Relaxed structures: CsNbO3

In CsNbO3, every O atom was replaced by S or Se. Each began in the structure of CsNbO3, and the atoms and the lattice relaxed within its symmetry.

CsNbO3 (Pm-3m), relaxed in LDA (Quantum ESPRESSO):
{"group": "Pm-3m", "cell": {"a": 4.066}, "sites": [["Cs", "1a", 0, 0, 0], ["Nb", "1b", 0.5, 0.5, 0.5], ["O", "3c", 0, 0.5, 0.5]]}

CsNbO3 (Pm-3m), relaxed in vdW-DF-cx (SIESTA):
{"group": "Pm-3m", "cell": {"a": 4.113}, "sites": [["Cs", "1a", 0, 0, 0], ["Nb", "1b", 0.5, 0.5, 0.5], ["O", "3c", 0, 0.5, 0.5]]}

CsNbS3 (Pm-3m), unstable to distortion according to a learned potential, relaxed in r2SCAN (VASP):
{"group": "Pm-3m", "cell": {"a": 4.928}, "sites": [["Cs", "1a", 0, 0, 0], ["Nb", "1b", 0.5, 0.5, 0.5], ["S", "3c", 0, 0.5, 0.5]]}

CsNbS3 (Pm-3m), unstable to distortion according to a learned potential, relaxed in PBEsol (ABINIT):
{"group": "Pm-3m", "cell": {"a": 4.872}, "sites": [["Cs", "1a", 0, 0, 0], ["Nb", "1b", 0.5, 0.5, 0.5], ["S", "3c", 0, 0.5, 0.5]]}

CsNbS3 (Pm-3m), unstable to distortion according to a learned potential, relaxed in LDA (Quantum ESPRESSO):
{"group": "Pm-3m", "cell": {"a": 4.831}, "sites": [["Cs", "1a", 0, 0, 0], ["Nb", "1b", 0.5, 0.5, 0.5], ["S", "3c", 0, 0.5, 0.5]]}

CsNbS3 (Pm-3m), unstable to distortion according to a learned potential, relaxed in vdW-DF-cx (SIESTA):
{"group": "Pm-3m", "cell": {"a": 4.897}, "sites": [["Cs", "1a", 0, 0, 0], ["Nb", "1b", 0.5, 0.5, 0.5], ["S", "3c", 0, 0.5, 0.5]]}

CsNbSe3 (Pm-3m), unstable to distortion according to a learned potential, relaxed in PBEsol (ABINIT):
{"group": "Pm-3m", "cell": {"a": 5.099}, "sites": [["Cs", "1a", 0, 0, 0], ["Nb", "1b", 0.5, 0.5, 0.5], ["Se", "3c", 0, 0.5, 0.5]]}

CsNbSe3 (Pm-3m), unstable to distortion according to a learned potential, relaxed in LDA (Quantum ESPRESSO):
{"group": "Pm-3m", "cell": {"a": 5.053}, "sites": [["Cs", "1a", 0, 0, 0], ["Nb", "1b", 0.5, 0.5, 0.5], ["Se", "3c", 0, 0.5, 0.5]]}

CsNbSe3 (Pm-3m), unstable to distortion according to a learned potential, relaxed in vdW-DF-cx (SIESTA):
{"group": "Pm-3m", "cell": {"a": 5.143}, "sites": [["Cs", "1a", 0, 0, 0], ["Nb", "1b", 0.5, 0.5, 0.5], ["Se", "3c", 0, 0.5, 0.5]]}
